Relaxed structures: Fm-3m BaSe(100) on I4/mmm Sr4P2O(001)

5 cells of BaSe(100) on 5 of Sr4P2O(001), with [03-1] along [2-10]; the film is strained by +2.6% and +2.6% in the plane and −0.7% along its normal. The learned potential PET-MAD placed the film on the substrate, for up to three pairs of terminations. DFT then relaxed up to 6 Å on each side of the interface, with the rest of the substrate held and the rest of the film rigid, and the same atoms of each slab alone.

The interface (30 Ba, 15 O, 30 P, 30 Se and 60 Sr atoms), relaxed in r2SCAN+rVV10:
165
Lattice="4.796 9.592 0 -9.592 4.796 0 0 0 53.76" pbc="T T F"
Sr 0.003 0.01 6.521
Sr -4.793 4.806 6.521
Sr 0.003 4.806 6.521
Sr -4.793 9.601 6.521
Sr 0.003 9.601 6.521
P -2.405 2.393 7.087
P -7.2 7.189 7.087
P -2.404 7.189 7.087
P 2.391 7.189 7.087
P -2.405 11.985 7.087
O -4.797 4.795 9.113
O -0.001 4.795 9.113
O -4.797 9.591 9.113
O -0.001 9.591 9.113
O 4.795 9.591 9.113
Sr -0.003 2.398 9.233
Sr -7.195 4.796 9.23
Sr -2.399 4.796 9.23
Sr 2.397 4.796 9.23
Sr -4.799 7.194 9.233
Sr -0.003 7.194 9.233
Sr -2.399 9.592 9.23
Sr 2.397 9.592 9.23
Sr -4.799 11.99 9.233
Sr -0.003 11.99 9.233
P -2.398 2.398 11.441
P -7.194 7.194 11.441
P -2.398 7.194 11.441
P 2.398 7.194 11.441
P -2.398 11.99 11.441
Sr 0 0 12.077
Sr -4.796 4.796 12.077
Sr 0 4.796 12.077
Sr -4.796 9.592 12.077
Sr 0 9.592 12.077
Sr -2.398 2.398 14.469
Sr -7.194 7.194 14.469
Sr -2.398 7.194 14.469
Sr 2.398 7.194 14.469
Sr -2.398 11.99 14.469
P 0 0 15.105
P -4.796 4.796 15.105
P 0 4.796 15.105
P -4.796 9.592 15.105
P 0 9.592 15.105
Sr -4.796 2.398 17.26
O -2.398 2.398 17.26
Sr 0 2.398 17.26
Sr -7.194 4.796 17.26
Sr -2.398 4.796 17.26
Sr 2.398 4.796 17.26
O -7.194 7.194 17.26
Sr -4.796 7.194 17.26
O -2.398 7.194 17.26
Sr 0 7.194 17.26
O 2.398 7.194 17.26
Sr -2.398 9.592 17.26
Sr 2.398 9.592 17.26
Sr -4.796 11.99 17.26
O -2.398 11.99 17.26
P 0 0 19.414
P -4.796 4.796 19.414
P 0 4.796 19.414
P -4.796 9.592 19.414
P 0 9.592 19.414
Sr -2.398 2.398 20.051
Sr -7.194 7.194 20.051
Sr -2.398 7.194 20.051
Sr 2.398 7.194 20.051
Sr -2.398 11.99 20.051
Sr 0 0 22.442
Sr -4.796 4.796 22.442
Sr 0 4.796 22.442
Sr -4.796 9.592 22.442
Sr 0 9.592 22.442
P -2.398 2.398 23.079
P -7.194 7.194 23.079
P -2.398 7.194 23.079
P 2.398 7.194 23.079
P -2.398 11.99 23.079
Sr -0.018 2.354 25.174
Sr -7.148 4.779 25.173
Sr -2.399 4.793 25.207
Sr 2.354 4.814 25.173
Sr -4.777 7.239 25.173
Sr -4.794 11.99 25.207
O -0.01 4.736 25.299
O -9.531 4.786 25.311
O -4.786 4.856 25.303
Sr 0.038 7.177 25.342
O -4.854 9.602 25.284
Sr -2.415 9.551 25.349
O 0.001 9.592 25.261
Sr 2.415 9.631 25.348
Sr -0.042 12.007 25.357
P -2.546 2.438 27.428
P -7.19 7.198 27.41
P -2.243 7.151 27.424
P 2.434 7.341 27.423
P -2.446 11.832 27.429
Sr 0.004 9.582 27.945
Sr -0.163 4.322 27.978
Sr -9.112 4.635 27.979
Sr -4.627 5.286 27.985
Sr -5.28 9.765 27.986
Ba -3.917 3.123 30.885
Se -0.731 3.239 30.926
Se -8.024 4.062 30.925
Se -4.045 6.357 30.926
Ba -0.855 6.471 30.893
Ba -7.185 7.199 30.907
Ba 3.132 8.733 30.895
Se -6.346 10.34 30.927
Ba -3.111 10.467 30.883
Se 0.009 9.594 31.012
Se -4.278 3.314 34.129
Se -0.497 6.285 34.13
Se 3.321 9.089 34.131
Se -3.301 10.104 34.129
Ba -0.905 2.896 34.154
Ba -7.676 3.884 34.153
Ba -3.871 6.704 34.153
Se -7.184 7.198 34.213
Ba -6.689 10.511 34.154
Ba 0.009 9.597 34.257
Se -0.949 2.882 37.445
Ba -4.306 3.361 37.445
Se -7.663 3.841 37.445
Ba -0.469 6.239 37.445
Se -3.826 6.718 37.445
Ba -7.184 7.198 37.445
Ba 3.368 9.116 37.445
Se 0.01 9.596 37.445
Ba -3.347 10.076 37.445
Se -6.704 10.555 37.445
Ba -0.949 2.882 40.727
Se -4.306 3.361 40.727
Ba -7.663 3.841 40.727
Se -0.469 6.239 40.727
Ba -3.826 6.718 40.727
Se -7.184 7.198 40.727
Se 3.368 9.116 40.727
Ba 0.01 9.596 40.727
Se -3.347 10.076 40.727
Ba -6.704 10.555 40.727
Se -0.95 2.881 44.015
Ba -4.301 3.364 44.023
Se -7.664 3.84 44.015
Ba -0.464 6.241 44.023
Se -3.827 6.718 44.015
Ba -7.178 7.2 44.023
Ba 3.373 9.119 44.023
Se 0.01 9.595 44.015
Ba -3.341 10.078 44.023
Se -6.705 10.554 44.015
Ba -0.946 2.88 47.216
Se -4.304 3.359 47.244
Ba -7.66 3.839 47.216
Se -0.467 6.237 47.244
Ba -3.824 6.716 47.216
Se -7.181 7.196 47.244
Se 3.37 9.114 47.244
Ba 0.013 9.594 47.216
Se -3.345 10.074 47.244
Ba -6.701 10.553 47.216

The strained slab of Fm-3m BaSe(100) alone (30 Ba and 30 Se atoms), relaxed in r2SCAN+rVV10:
60
Lattice="4.796 9.592 0 -9.592 4.796 0 0 0 30.24" pbc="T T F"
Se -0.946 2.879 6.957
Ba -4.301 3.358 6.988
Se -7.658 3.839 6.957
Ba -0.467 6.236 6.988
Se -3.822 6.719 6.957
Ba -7.18 7.196 6.991
Ba 3.371 9.113 6.988
Se 0.014 9.595 6.959
Ba -3.343 10.074 6.988
Se -6.703 10.555 6.957
Ba -0.948 2.88 10.185
Se -4.304 3.362 10.193
Ba -7.66 3.839 10.185
Se -0.469 6.238 10.193
Ba -3.823 6.72 10.185
Se -7.183 7.198 10.193
Se 3.369 9.116 10.193
Ba 0.013 9.596 10.182
Se -3.346 10.076 10.193
Ba -6.704 10.557 10.185
Se -0.948 2.882 13.484
Ba -4.306 3.361 13.484
Se -7.663 3.841 13.484
Ba -0.469 6.239 13.484
Se -3.826 6.719 13.484
Ba -7.183 7.198 13.484
Ba 3.368 9.117 13.484
Se 0.011 9.596 13.484
Ba -3.346 10.076 13.484
Se -6.704 10.555 13.484
Ba -0.948 2.882 16.766
Se -4.306 3.361 16.766
Ba -7.663 3.841 16.766
Se -0.469 6.239 16.766
Ba -3.826 6.719 16.766
Se -7.183 7.198 16.766
Se 3.368 9.117 16.766
Ba 0.011 9.596 16.766
Se -3.346 10.076 16.766
Ba -6.704 10.555 16.766
Se -0.949 2.881 20.055
Ba -4.3 3.364 20.062
Se -7.663 3.84 20.055
Ba -0.463 6.241 20.062
Se -3.827 6.718 20.055
Ba -7.178 7.201 20.062
Ba 3.374 9.119 20.062
Se 0.01 9.595 20.055
Ba -3.341 10.078 20.062
Se -6.704 10.555 20.055
Ba -0.946 2.88 23.255
Se -4.303 3.359 23.283
Ba -7.66 3.839 23.255
Se -0.467 6.237 23.283
Ba -3.823 6.717 23.255
Se -7.181 7.196 23.283
Se 3.37 9.115 23.283
Ba 0.014 9.594 23.255
Se -3.344 10.074 23.283
Ba -6.701 10.553 23.255
